Relaxed structures: Y2PCl3

One point defect at a time was put into Y2PCl3: P vacancy; Cl vacancy (4-fold site); Y vacancy. The perfect cell has 24 atoms. Its lattice was held, and the atoms relaxed.

A neutral P vacancy in Y2PCl3 (P4/mmm), 24-atom cell, relaxed in PBEsol (Quantum ESPRESSO):
{"group": "I4/mmm", "cell": {"a": 10.942, "c": 10.46}, "sites": [["Cl", "8h", 0.2487, 0.2487, 0.5], ["Cl", "16n", 0, 0.2355, 0.2548], ["P", "2a", 0, 0, 0], ["P", "4c", 0, 0.5, 0], ["Y", "8i", 0, 0.2449, 0], ["Y", "8j", 0, 0.2666, 0.5]]}

A neutral Cl vacancy (4-fold site) in Y2PCl3 (P4/mmm), 24-atom cell, relaxed in PBEsol (Quantum ESPRESSO):
{"group": "I4/mmm", "cell": {"a": 10.942, "c": 10.46}, "sites": [["Cl", "2b", 0, 0, 0.5], ["Cl", "4c", 0, 0.5, 0], ["Cl", "16n", 0, 0.2429, 0.2493], ["P", "8h", 0.2493, 0.2493, 0], ["Y", "8i", 0, 0.2521, 0], ["Y", "8j", 0, 0.2488, 0.5]]}

A neutral Y vacancy in Y2PCl3 (P4/mmm), 24-atom cell, relaxed in PBEsol (Quantum ESPRESSO):
{"group": "Immm", "cell": {"a": 10.46, "b": 10.942, "c": 10.942}, "sites": [["Cl", "4e", 0.2407, 0.5, 0.5], ["Cl", "4f", 0.2497, 0, 0.5], ["Cl", "4g", 0, 0.2547, 0], ["Cl", "4h", 0, 0.2482, 0.5], ["Cl", "8k", 0.25, 0.25, 0.25], ["P", "4i", 0, 0, 0.2535], ["P", "4j", 0, 0.5, 0.248], ["Y", "2b", 0, 0.5, 0.5], ["Y", "2c", 0, 0, 0.5], ["Y", "2d", 0, 0.5, 0], ["Y", "8l", 0, 0.2456, 0.2432]]}
